Relaxed surfaces of GeAs2O7 (P-1)

Miller indices refer to the conventional cell with roughly a = 4.8 Å, b = 15.7 Å, c = 7.1 Å, alpha = 90.0°, beta = 105.4°, gamma = 90.0°. A slab's termination, or an adsorbate's site, needn't be the most stable one. Unless it was free, the lattice is the bulk crystal's, which may come from another functional.

A (-141) slab (32 As, 16 Ge and 112 O atoms), relaxed in r2SCAN+rVV10 with the first 70 atoms held:
160
Lattice="7.4789 0 0 -0.3089 23.3489 0 0 0 27.1673" pbc="T T F"
O 5.727 3.722 11.292
O 2.347 15.638 11.393
As 0.098 0.687 11.532
As 4.598 12.764 11.485
O -0.037 5.785 11.67
O 0.166 20.885 11.75
O 3.988 17.614 11.828
O 6.908 8.395 11.856
O 4.18 8.852 11.871
As 0.116 12.477 11.928
O 5.183 20.021 11.929
O 1.243 23.316 11.932
Ge -0.028 3.945 11.993
Ge 5.761 9.867 12.113
As 6.832 19.47 12.071
Ge 1.867 21.542 12.113
As 4.689 0.264 12.155
Ge 4.07 15.789 12.233
As 3.926 7.257 12.298
O 2.491 19.767 12.294
O 6.029 23.062 12.297
O 0.054 2.12 12.398
O -0.138 10.882 12.355
O 4.613 11.34 12.37
O 3.567 22.199 12.476
O 4.08 13.949 12.556
As 6.923 6.97 12.741
As 3.945 19.047 12.694
O 1.695 4.096 12.833
O 5.794 16.013 12.934
O 4.431 1.521 13.221
O 5.264 6.657 13.223
O 2.584 6.968 13.238
O 0.281 13.519 13.23
O 6.512 4.261 13.589
O 6.93 18.762 13.578
O 5.681 9.505 13.937
O 3.379 16.055 13.929
O 0.698 16.366 13.945
O 1.531 21.502 13.946
O 0.168 7.011 14.234
O 4.267 18.927 14.334
As 6.519 16.053 14.426
As 2.018 3.976 14.474
O 1.883 9.074 14.612
O 2.395 0.825 14.691
O 1.349 11.684 14.798
O 6.101 12.141 14.813
O 5.909 20.904 14.77
O 3.472 3.256 14.874
Ge 1.892 7.234 14.934
As 2.036 15.766 14.87
O 7.104 23.31 14.87
As 1.273 22.759 15.013
Ge 4.096 1.482 15.054
As 6.609 3.553 15.096
Ge 0.202 13.156 15.054
O 0.779 3.002 15.239
As 5.847 10.546 15.239
Ge 5.99 19.078 15.175
O 4.411 23.056 15.235
O 1.974 5.409 15.339
O 1.782 14.171 15.296
O 6.534 14.629 15.311
O 5.796 2.139 15.418
O 6 17.238 15.497
As 5.865 22.336 15.635
As 1.364 10.259 15.683
O 3.615 7.385 15.775
O 0.236 19.302 15.875
O 2.192 9.366 6.505
O 5.368 20.487 6.585
O 1.824 21.37 7.552
O 1.83 3.067 7.889
As 2.724 9.574 7.991
O 5.496 14.907 7.98
O 7.127 9.355 8.065
O 4.399 10.085 8.072
As 5.302 20.726 8.159
O 5.141 22.556 8.429
O 5.426 2.417 8.708
O 1.949 11.076 8.718
O 5.789 17.619 8.804
O 4.941 5.138 8.877
O 2.262 5.668 8.879
As 5.747 9.275 8.873
O 1.86 14.221 8.94
O 3.342 16.565 8.859
As 2.221 20.62 8.908
As 5.078 16.044 9.024
O 5.234 7.622 9.106
O 2.648 8.252 9.115
O 3.938 20.129 9.068
O 6.59 20.1 9.134
Ge 5.624 0.724 9.202
As 1.964 3.98 9.197
Ge 3.696 6.704 9.248
O 1.541 19.019 9.164
O 0.642 16.561 9.289
Ge -0.123 18.361 9.311
Ge 2.27 12.583 9.467
As 2.067 15.797 9.713
As 4.944 3.743 9.793
O 7.292 0.709 9.876
O 3.976 12.698 9.923
O 3.321 3.431 10.265
O 0.687 3.73 10.305
O 5.75 10.204 10.323
O 2.156 21.597 10.304
O 4.488 0.842 10.59
O 4.992 15.48 10.638
O 3.693 6.253 10.993
O 6.282 13.076 10.981
O 1.565 12.586 11.099
O 7.2 18.18 11.087
O 6.241 4.843 16.08
O 4.397 10.437 16.068
O 7.159 9.947 16.186
O 2.27 16.77 16.174
O 0.97 7.543 16.529
O 1.475 22.182 16.577
O 0.212 12.819 16.844
O 3.806 1.426 16.863
O 5.275 19.293 16.863
O 2.642 19.593 16.903
O 1.987 10.325 17.244
O 6.149 22.314 17.291
As 1.019 19.28 17.375
As 3.895 7.226 17.454
Ge 3.692 10.44 17.7
Ge 6.085 4.662 17.857
O 5.32 6.462 17.879
Ge 2.266 16.32 17.92
O 6.852 2.923 18.033
O 4.421 4.004 18.003
As 3.999 19.044 17.97
Ge 0.338 22.299 17.966
O 2.025 2.894 18.1
As 0.884 6.979 18.143
O 3.315 14.771 18.053
O 0.729 15.401 18.061
O 4.103 8.802 18.227
As 3.741 2.403 18.26
O 2.62 6.458 18.308
As 0.215 13.749 18.295
O 3.7 17.356 18.289
O 1.022 17.885 18.29
O 0.174 5.404 18.364
O 4.013 11.947 18.45
O 0.537 20.606 18.459
O 0.822 0.467 18.738
As 0.661 2.297 19.009
O 1.563 12.938 19.096
O 6.315 13.668 19.102
O 0.467 8.116 19.188
As 3.238 13.449 19.177
O 4.133 19.956 19.278
O 4.138 1.653 19.616
O 0.595 2.536 20.582
O 3.77 13.658 20.662

A (010) slab (16 As, 8 Ge and 56 O atoms), relaxed in r2SCAN+rVV10:
80
Lattice="7.0971 0 0 2.4789 9.2997 0 0 0 29.4653" pbc="T T F"
O 2.596 2.454 6.665
O 3.762 7.318 7.189
O 4.24 0.664 7.879
O 2.824 4.737 7.921
As 2.733 1.676 8.045
O 5.673 5.438 7.968
As 3.989 5.808 8.021
O 1.331 0.619 8.204
Ge 3.358 8.33 8.612
O 8.717 8.31 8.874
O 7.751 3.837 9.159
As 7.316 9.183 9.286
O 4.993 3.359 9.43
As 6.296 4.46 9.364
O 6.175 7.971 9.495
O 3.88 6.869 9.61
O 2.79 2.003 9.712
O 5.155 0.925 10.544
O 6.125 5.569 10.655
Ge 4.133 2.566 10.833
Ge 5.319 7.164 10.955
O 3.128 4.146 11.145
O 4.299 8.79 11.089
O 0.543 1.698 11.718
O 1.675 6.27 11.752
O 5.362 3.156 12.1
As 1.905 0.731 12.228
O 6.548 7.833 12.16
O 3.28 1.674 12.257
As 3.076 5.343 12.287
O 4.344 6.44 12.337
As 6.72 2.611 12.883
As 7.919 7.246 12.915
O 8.885 8.599 13.129
O 7.618 3.991 13.182
O 1.662 0.276 13.822
O 2.853 4.937 13.897
O 6.43 1.694 14.246
O 7.622 6.366 14.3
Ge 2.503 9.292 14.697
Ge 8.312 4.658 14.768
O 1.906 2.956 15.22
O 3.194 7.584 15.165
O 6.674 4.374 15.643
O 7.962 9.012 15.568
O 0.719 0.659 16.283
O 1.931 5.35 16.336
As 1.616 2.039 16.583
As 2.896 6.703 16.55
O 6.472 7.51 17.129
O 5.056 2.976 17.208
As 6.431 3.918 17.237
As 7.74 8.607 17.179
O 4.268 6.117 17.306
O 2.975 1.494 17.365
O 7.794 2.952 17.747
O 9.141 7.679 17.713
O 5.209 0.504 18.32
O 6.516 5.16 18.376
Ge 5.496 6.786 18.511
Ge 4.204 2.084 18.632
O 4.691 8.381 18.811
O 3.181 3.724 18.921
O 5.546 2.647 19.753
O 6.936 7.08 19.856
O 3.344 1.291 20.036
O 4.641 5.978 19.97
As 2.041 0.19 20.101
As 3.499 4.767 20.18
O 0.585 0.813 20.306
O 2.098 5.639 20.591
Ge 7.458 5.619 20.854
O 7.006 4.031 21.261
As 5.604 2.973 21.42
As 6.826 8.142 21.444
O 5.143 8.512 21.497
O 7.991 9.213 21.544
O 4.096 3.986 21.586
O 7.053 6.632 22.276
O 5.74 2.196 22.8

A (100) slab (24 As, 12 Ge and 84 O atoms), relaxed in r2SCAN+rVV10 with the first 76 atoms held:
120
Lattice="7.0971 0 0 -0.247 15.5736 0 0 0 31.2118" pbc="T T F"
O 5.41 0.781 11.265
O 1.675 12.07 11.457
O 5.97 6.371 11.638
O 5.737 9.086 11.555
O 6.2 13.95 11.597
As 5.104 2.377 11.678
O 2.048 4.353 11.973
O 3.255 6.876 12.007
O 3.374 10.154 12.159
O 3.999 12.753 12.437
O 3.706 2.338 12.605
O 0.753 7.901 12.594
O 0.667 0.441 12.675
O 6.458 2.913 12.658
As 4.743 6.377 12.769
Ge 2.632 11.646 13.012
As 5.307 13.629 12.978
O 4.523 4.768 13.151
O 1.088 10.653 13.413
As 0.304 1.793 13.586
Ge 2.979 3.775 13.553
As 0.868 9.044 13.795
O 6.249 12.508 13.906
O 4.944 14.981 13.889
O 4.857 7.521 13.971
O 1.905 13.083 13.959
O 1.611 2.669 14.128
O 2.237 5.267 14.405
O 2.356 8.546 14.557
O 3.563 11.068 14.592
O 6.738 9.05 14.926
As 0.506 13.044 14.887
O 6.508 1.471 14.967
O 6.97 6.336 15.01
O 3.935 3.351 15.108
O 0.201 14.641 15.3
As 3.191 9.734 15.536
Ge 5.734 7.634 15.606
Ge 5.611 15.421 15.606
As 1.18 5.535 15.676
O 4.17 0.628 15.912
O 0.436 11.918 16.104
O 4.498 8.933 16.202
O 4.961 13.798 16.245
As 3.865 2.225 16.325
O 4.73 6.219 16.285
O 0.808 4.201 16.62
O 2.016 6.723 16.655
O 2.134 10.002 16.806
O 2.76 12.6 17.084
O 6.611 7.748 17.241
O 6.525 0.288 17.323
O 2.466 2.186 17.253
O 5.219 2.761 17.306
As 3.503 6.225 17.417
As 4.068 13.476 17.625
Ge 1.393 11.494 17.659
O 3.283 4.616 17.799
O -0.151 10.501 18.061
As 6.161 1.64 18.234
Ge 1.739 3.623 18.2
As 6.726 8.892 18.443
O 3.704 14.828 18.536
O 3.618 7.368 18.618
O 5.01 12.356 18.553
O 0.666 12.931 18.607
O 0.372 2.516 18.775
O 0.997 5.114 19.053
O 1.116 8.393 19.204
O 2.324 10.916 19.239
As 6.364 12.891 19.534
O 5.268 1.318 19.614
O 5.499 8.898 19.574
O 5.731 6.183 19.657
O 2.696 3.199 19.755
O 6.058 14.488 19.947
O 0.147 14.156 6.819
O 1.923 8.418 7.523
O 5.112 12.79 7.908
As 6.506 13.85 8.197
O 2.562 10.92 8.64
As 2.084 9.197 8.899
Ge 3.926 12.015 8.929
O 0.346 12.728 9.271
O 6.13 15.145 9.25
O 3.082 13.438 9.529
O 3.379 5.366 9.607
O 3.593 8.735 9.797
O 0.791 9.19 10.051
O 4.946 11.167 10.095
O 1.096 6.548 10.33
As 1.577 13.294 10.322
O 5.138 3.321 10.382
O 1.333 14.938 10.639
As 2.478 5.621 10.901
As 4.382 9.773 10.909
Ge -0.017 7.743 11.029
Ge 6.705 15.513 10.987
Ge 4.388 7.526 20.183
Ge 4.516 15.329 20.225
As -0.011 5.496 20.303
As 1.893 9.648 20.31
O 3.038 0.331 20.572
O 6.331 11.948 20.829
As 2.794 1.975 20.89
O 3.275 8.721 20.882
O 6.522 4.102 21.116
O 3.58 6.079 21.16
O 0.778 6.534 21.415
O 0.992 9.903 21.605
O 1.29 1.83 21.683
O 4.025 2.541 21.941
O 5.339 0.123 21.961
Ge 0.445 3.254 22.283
As 2.287 6.072 22.313
O 1.809 4.349 22.572
As 4.963 1.418 23.015
O 6.356 2.479 23.304
O 2.448 6.851 23.689
O 4.224 1.113 24.393

A (010) slab (16 As, 8 Ge and 56 O atoms), relaxed in r2SCAN+rVV10 with the first 38 atoms held:
80
Lattice="7.0971 0 0 2.4789 9.2997 0 0 0 29.4653" pbc="T T F"
O 3.287 3.779 11.334
O 4.527 8.429 11.334
O 5.762 2.615 11.788
O 7.002 7.264 11.788
O 3.476 1.377 12.327
O 4.716 6.027 12.327
As 2.419 0.116 12.637
As 3.659 4.766 12.637
O 7.209 4.18 13.34
O 8.448 8.829 13.34
O 1.113 0.809 13.415
As 5.982 3.049 13.383
O 2.352 5.459 13.415
As 7.222 7.699 13.383
O 4.495 3.827 13.856
O 5.734 8.477 13.856
O 6.097 1.886 14.565
O 7.336 6.536 14.565
Ge 6.974 0.255 14.733
Ge 8.213 4.905 14.733
O 1.993 3.275 14.9
O 3.232 7.924 14.9
O 3.595 1.333 15.609
O 4.834 5.983 15.609
O 0.881 0.981 16.125
As 2.107 2.111 16.082
O 6.977 4.352 16.05
O 2.12 5.631 16.125
As 3.347 6.761 16.082
O 8.216 9.001 16.05
As 4.431 0.394 16.829
As 5.67 5.044 16.829
O 4.613 3.783 17.138
O 5.853 8.433 17.138
O 2.327 2.546 17.678
O 3.567 7.196 17.678
O 4.802 1.382 18.131
O 6.042 6.031 18.131
O 1.046 1.623 7.424
O 6.082 4.846 7.582
O 3.437 7.967 7.69
O 2.108 5.47 7.817
O 7.985 9.242 7.872
Ge 0.164 0.176 8.012
As 2.812 6.624 8.664
As 1.383 2.131 9.091
As 6.164 4.278 9.074
O 6.072 7.716 9.267
O 5.164 2.925 9.351
As 7.482 8.581 9.415
O 2.941 1.812 9.527
O 7.874 3.624 9.489
O 0.447 0.812 9.683
O 3.979 6.209 9.787
O 8.839 7.571 9.775
O 6.298 5.262 10.441
O 4.982 0.489 10.538
Ge 4.264 2.211 10.801
Ge 5.406 6.811 10.81
Ge 3.825 2.95 18.665
Ge 5.163 7.649 18.655
O 3.107 4.671 18.928
O 4.271 9.198 19.024
O 8.826 6.889 19.69
O 6.59 8.251 19.678
O 7.643 4.348 19.782
O 5.149 3.348 19.938
O 7.313 1.536 19.976
As 3.086 5.879 20.05
O 2.926 2.235 20.114
O 4.496 6.744 20.199
As 1.926 0.883 20.391
As 6.706 3.029 20.374
As 7.757 7.836 20.802
Ge 7.925 4.984 21.453
O 2.584 5.218 21.593
O 8.46 8.99 21.649
O 7.132 6.493 21.775
O 2.008 0.314 21.883
O 7.044 3.537 22.041

A (-141) slab (48 As, 24 Ge and 168 O atoms), relaxed in r2SCAN+rVV10 with the first 82 atoms held:
240
Lattice="7.4789 0 0 -0.3089 23.3489 0 0 0 33.0504" pbc="T T F"
O 6.512 4.261 13.589
O 6.93 18.762 13.578
O 5.681 9.505 13.937
O 3.379 16.055 13.929
O 0.698 16.366 13.945
O 1.531 21.502 13.946
O 0.168 7.011 14.234
O 4.267 18.927 14.334
As 6.519 16.053 14.426
As 2.018 3.976 14.474
O 1.883 9.074 14.612
O 2.395 0.825 14.691
O 1.349 11.684 14.798
O 6.101 12.141 14.813
O 5.909 20.904 14.77
O 3.472 3.256 14.874
Ge 1.892 7.234 14.934
As 2.036 15.766 14.87
O 7.104 23.31 14.87
As 1.273 22.759 15.013
Ge 4.096 1.482 15.054
As 6.609 3.553 15.096
Ge 0.202 13.156 15.054
O 0.779 3.002 15.239
As 5.847 10.546 15.239
Ge 5.99 19.078 15.175
O 4.411 23.056 15.235
O 1.974 5.409 15.339
O 1.782 14.171 15.296
O 6.534 14.629 15.311
O 5.796 2.139 15.418
O 6 17.238 15.497
As 5.865 22.336 15.635
As 1.364 10.259 15.683
O 3.615 7.385 15.775
O 0.236 19.302 15.875
O 6.351 4.81 16.163
O 7.184 9.946 16.164
O 4.504 10.257 16.18
O 2.201 16.808 16.172
O 0.953 7.55 16.531
O 1.371 22.051 16.52
O 3.76 1.442 16.887
O 0.123 12.794 16.879
O 5.299 19.344 16.871
O 2.619 19.655 16.886
O 2.089 10.3 17.175
O 6.188 22.216 17.276
As 3.938 7.265 17.415
As 0.96 19.342 17.368
O 4.315 4.114 17.633
O 3.803 12.363 17.553
O 0.659 0.844 17.711
O 3.269 14.973 17.739
O 1.854 3.25 17.812
O 5.392 6.545 17.815
O 0.542 15.43 17.754
As 3.956 19.055 17.811
Ge 3.813 10.523 17.876
As 3.502 2.699 17.954
Ge 6.016 4.771 17.996
As 1.051 6.842 18.038
Ge 2.122 16.445 17.996
Ge 0.432 22.367 18.116
O 6.64 2.996 18.177
O 2.699 6.291 18.18
As 0.288 13.835 18.181
O 3.702 17.46 18.238
O 3.894 8.698 18.281
O 0.975 17.918 18.253
O 0.238 5.428 18.359
O 0.441 20.527 18.439
As 0.615 2.276 18.577
As 3.284 13.548 18.624
O 5.535 10.674 18.716
O 2.156 22.591 18.817
O 0.793 8.099 19.104
O 1.626 13.235 19.106
O 6.424 13.546 19.121
O 4.121 20.097 19.113
O 3.6 1.991 19.461
O 2.873 10.839 19.472
O 2.222 9.312 6.576
O 5.377 20.439 6.624
O 1.908 21.395 7.553
O 1.829 3.213 7.819
As 2.834 9.563 8.023
O 4.536 10.009 7.953
O 5.652 14.916 7.953
O 7.282 9.38 8.21
As 5.358 20.739 8.188
O 5.301 22.546 8.437
O 5.419 2.315 8.678
O 2.137 11.065 8.772
O 3.419 16.489 8.752
O 5.853 17.643 8.786
O 4.982 5.105 8.869
As 5.829 9.243 8.864
O 1.874 14.137 8.924
As 2.273 20.622 8.904
O 2.328 5.735 8.982
O 5.351 7.575 9.035
As 5.178 16.048 8.977
O 1.603 19.017 9.138
O 3.988 20.184 9.134
As 2.008 4.036 9.177
O 2.801 8.299 9.213
O 6.651 20.117 9.158
Ge 5.696 0.675 9.301
Ge 3.8 6.721 9.313
O 0.709 16.564 9.259
Ge -0.07 18.385 9.326
Ge 2.407 12.565 9.552
As 2.124 15.745 9.598
As 4.968 3.671 9.717
O 4.116 12.803 9.936
O 7.339 0.74 10.016
O 3.342 3.394 10.21
O 0.742 3.768 10.291
O 5.635 10.161 10.317
O 2.112 21.584 10.314
O 4.466 0.701 10.608
O 5.129 15.553 10.612
O 6.489 13.026 10.953
O 3.874 6.316 11.067
O -0.223 18.249 11.105
O 5.79 3.531 11.172
O 1.707 12.467 11.188
O 2.456 15.513 11.242
As 4.825 12.822 11.475
As 0.162 0.694 11.684
O 7.334 5.783 11.667
O 6.789 8.332 11.831
O 3.911 17.616 11.805
O 0.102 20.952 11.831
Ge -0.002 3.963 11.935
O 5.146 19.975 11.887
O 4.071 8.919 12.025
As 0.237 12.363 11.997
O 1.294 23.322 12.049
Ge 5.721 9.843 12.086
As 6.806 19.516 12.105
Ge 1.864 21.487 12.097
As 4.662 0.194 12.21
Ge 4.118 15.82 12.156
O 2.438 19.728 12.332
O 6.025 23.068 12.325
As 3.92 7.312 12.411
O -0.099 10.783 12.366
O 4.705 11.417 12.367
O 0.093 2.148 12.47
O 4.233 13.983 12.517
O 3.585 22.12 12.539
As 3.909 19.028 12.697
O 1.699 4.132 12.838
As 6.87 6.949 12.776
O 5.802 16.085 12.934
O 4.413 1.512 13.194
O 0.302 13.49 13.227
O 5.229 6.68 13.345
O 2.541 6.938 13.251
O 4.574 22.921 19.705
O 2.022 16.111 19.823
O -0.217 22.663 19.8
O 5.698 4.74 19.856
O 4.001 13.517 20.117
O 0.934 2.12 20.213
As 2.933 22.652 20.275
As 5.894 10.573 20.353
O 6.218 7.481 20.511
O 5.57 15.618 20.534
O 2.54 4.104 20.58
As 5.883 22.289 20.64
O 3.778 6.533 20.725
O -0.114 9.874 20.718
O 5.098 18.184 20.683
O 2.423 18.818 20.685
As 5.45 6.058 20.84
As 2.997 10.085 20.945
Ge 5.685 13.781 20.894
O 1.03 6.279 21.001
Ge 0.46 8.114 20.953
Ge 4.082 19.758 20.964
O 5.732 20.683 21.025
Ge 2.635 2.289 21.115
As 2.087 17.239 21.053
O 2.222 8.649 21.22
O 4.657 9.626 21.163
O 5.892 11.986 21.245
O 3.014 21.269 21.219
O 2.778 0.469 21.383
As 2.471 5.559 21.367
As 4.978 16.779 21.576
O -0.131 14.088 21.808
O 4.322 2.721 21.879
O 2.547 11.352 21.946
O 0.617 17.134 21.863
O 5.929 23.285 21.984
O 3.314 16.576 22.097
O 5.645 5.551 22.443
O 4.674 14.048 22.439
O 0.212 8.017 22.736
O 4.168 19.44 22.733
O 1.891 2.484 22.76
O 6.77 2.858 22.84
O 2.773 5.512 23.035
O 5.687 16.798 23.114
As 5.144 2.581 23.333
As 0.2 13.856 23.452
Ge -0.082 17.036 23.498
Ge 4.415 5.577 23.749
Ge 2.394 11.216 23.725
Ge 6.003 22.88 23.738
O 1.615 13.037 23.792
O 7.002 21.302 23.837
As 0.625 2.216 23.873
O 5.815 9.417 23.916
O 3.152 9.485 23.893
O 0.721 10.584 23.912
O 4.452 22.026 24.016
O 0.305 0.517 24.068
As 0.051 8.979 24.147
As 4.625 13.554 24.073
O 0.45 15.464 24.127
O 5.129 1.147 24.181
As 3.974 20.358 24.186
O 3.95 11.958 24.264
O 6.384 13.112 24.299
O 0.187 18.537 24.279
O 4.693 3.938 24.372
O 4.501 7.056 24.614
O 2.521 20.221 24.84
As 4.445 8.862 24.863
As 6.969 20.038 25.027
O 4.151 14.685 25.097
O 5.267 19.592 25.097
O 0.804 3.04 25.231
O 0.416 8.206 25.497
O 4.426 9.162 26.427
O 0.102 20.289 26.474
